Relaxed structures from a DFT study of the aqueous cleavage of the Si-Si bond of SiHF-Si on an edge of a ten-atom cage cut from silicon and capped with H, as on a (100) face (a cluster model of silicon) by OH⁻; 3 further explicit waters

They can include metastable forms and fragments. Learned potentials proposed many of the starting structures.

The products' complex (1 F, 22 H, 4 O and 10 Si atoms, charge -1, singlet), relaxed in B3LYP-D4 in a continuum of water:
37
pbc="F F F"
F -1.063 1.948 -2.337
Si -1.214 0.949 -1.032
Si -0.361 -1.129 -1.751
Si 1.791 -0.915 -2.662
Si 3.341 -0.199 -1.052
Si 3.416 -1.747 0.71
Si 1.283 -1.95 1.665
Si -0.252 -2.649 0.032
Si 0.593 0.1 2.601
Si 1.945 1.914 1.959
Si 2.781 1.942 -0.241
O -2.724 0.884 -0.543
O -4.151 -1.372 -0.605
O -3.423 1.886 1.832
O -4.691 2.183 -1.828
H -0.301 1.579 -0.037
H -1.269 -1.689 -2.797
H 1.777 0.057 -3.792
H 2.241 -2.228 -3.206
H 4.687 -0.116 -1.69
H 4.391 -1.295 1.741
H 3.869 -3.071 0.202
H 1.324 -2.971 2.752
H 0.16 -3.987 -0.478
H -1.595 -2.802 0.661
H -0.834 0.348 2.264
H 0.681 -0.009 4.086
H 3.142 1.864 2.849
H 1.828 2.606 -1.169
H 4.023 2.767 -0.221
H -2.779 1.526 2.46
H -3.649 -2.016 -0.084
H -3.596 -0.543 -0.577
H -3.144 1.51 0.95
H -3.96 1.698 -1.356
H 1.236 3.194 2.243
H -5.503 1.736 -1.547

An intermediate (1 F, 22 H, 4 O and 10 Si atoms, charge -1, singlet), relaxed in B3LYP-D4 in a continuum of water:
37
pbc="F F F"
F -1.597 2.633 -1.626
Si -1.627 0.98 -0.85
Si -1.956 -1.219 0.24
Si -1.641 -3.009 -1.252
Si 0.596 -3.056 -1.947
Si 1.993 -3.411 -0.097
Si 1.58 -1.767 1.525
Si -0.687 -1.846 2.113
Si 2.023 0.339 0.593
Si 0.689 0.775 -1.292
Si 1.101 -0.948 -2.838
O -2.232 1.732 0.56
O 0.51 4.334 2.036
O -0.908 2.082 2.938
O 0.046 4.572 -0.729
H -2.564 0.558 -1.937
H -3.388 -1.367 0.682
H -1.999 -4.335 -0.664
H -2.494 -2.848 -2.468
H 0.839 -4.115 -2.972
H 1.742 -4.763 0.481
H 3.422 -3.374 -0.522
H 2.471 -1.998 2.703
H -0.903 -0.918 3.263
H -1.01 -3.215 2.618
H 3.457 0.402 0.185
H 1.825 1.392 1.628
H 1.269 2.006 -1.917
H 2.536 -0.909 -3.245
H 0.297 -0.723 -4.074
H -2.397 2.68 0.432
H 0.044 3.529 2.352
H 0.329 4.373 1.071
H -0.343 1.328 3.163
H -1.363 1.823 2.101
H -0.552 3.873 -1.078
H 0.891 4.41 -1.175

An intermediate (1 F, 22 H, 4 O and 10 Si atoms, charge -1, singlet), relaxed in B3LYP-D4 in a continuum of water:
37
pbc="F F F"
F 1.031 3.728 -1.266
Si 1.455 2.173 -1.554
Si 2.369 1.274 0.408
Si 2.511 -1.069 0.191
Si 0.907 -2.307 1.374
Si 0.82 -1.442 3.552
Si -0.137 0.696 3.464
Si 1.357 2.127 2.357
Si -2.185 0.629 2.319
Si -1.809 0.082 0.064
Si -1.21 -2.171 0.367
O 0.129 1.373 -2.099
O -2.508 -1.104 -3.729
O 0.227 -1.144 -3.38
O -2.002 1.683 -3.995
H 2.406 2.242 -2.688
H 3.774 1.789 0.409
H 2.457 -1.399 -1.263
H 3.868 -1.464 0.668
H 1.419 -3.712 1.429
H -0.011 -2.329 4.417
H 2.182 -1.39 4.16
H -0.281 1.227 4.855
H 0.683 3.41 2.007
H 2.473 2.472 3.286
H -2.778 1.995 2.474
H -3.088 -0.268 3.112
H -3.249 -0.118 -0.38
H -1.083 -2.896 -0.938
H -2.11 -3.041 1.194
H -0.51 1.015 -1.369
H -1.545 -1.24 -3.554
H -2.941 -1.259 -2.876
H 0.294 -0.265 -2.949
H 0.591 -1.763 -2.73
H -2.278 0.742 -3.939
H -1.228 1.722 -3.399

The reactants' complex (1 F, 22 H, 4 O and 10 Si atoms, charge -1, singlet), relaxed in B3LYP-D4 in a continuum of water:
37
pbc="F F F"
F 3.512 -1.48 0.058
Si 2.045 -1.022 0.719
Si 1.723 1.102 -0.227
Si -0.502 1.825 -0.258
Si -1.865 0.162 -1.195
Si -1.186 -0.092 -3.43
Si 1.057 -0.787 -3.505
Si 2.391 0.846 -2.467
Si 1.24 -2.857 -2.408
Si 0.572 -2.619 -0.167
Si -1.668 -1.941 -0.178
O -0.094 -0.364 2.33
O 0.801 1.87 3.663
O -1.636 2.498 4.086
O -2.688 0.52 2.83
H 2.348 -1.087 2.165
H 2.599 2.108 0.442
H -0.976 2.271 1.074
H -0.574 3.005 -1.169
H -3.291 0.603 -1.162
H -1.335 1.2 -4.158
H -2.046 -1.099 -4.113
H 1.479 -0.942 -4.929
H 2.233 2.132 -3.202
H 3.825 0.454 -2.55
H 2.642 -3.353 -2.49
H 0.37 -3.848 -3.102
H 0.724 -3.923 0.544
H -2.261 -1.965 1.184
H -2.436 -2.913 -1.01
H 0.322 0.381 2.827
H -0.175 2.171 3.861
H 1.21 1.728 4.529
H -1.841 3.347 3.67
H -3.154 0.858 2.052
H -1.053 -0.145 2.38
H -2.311 1.355 3.309
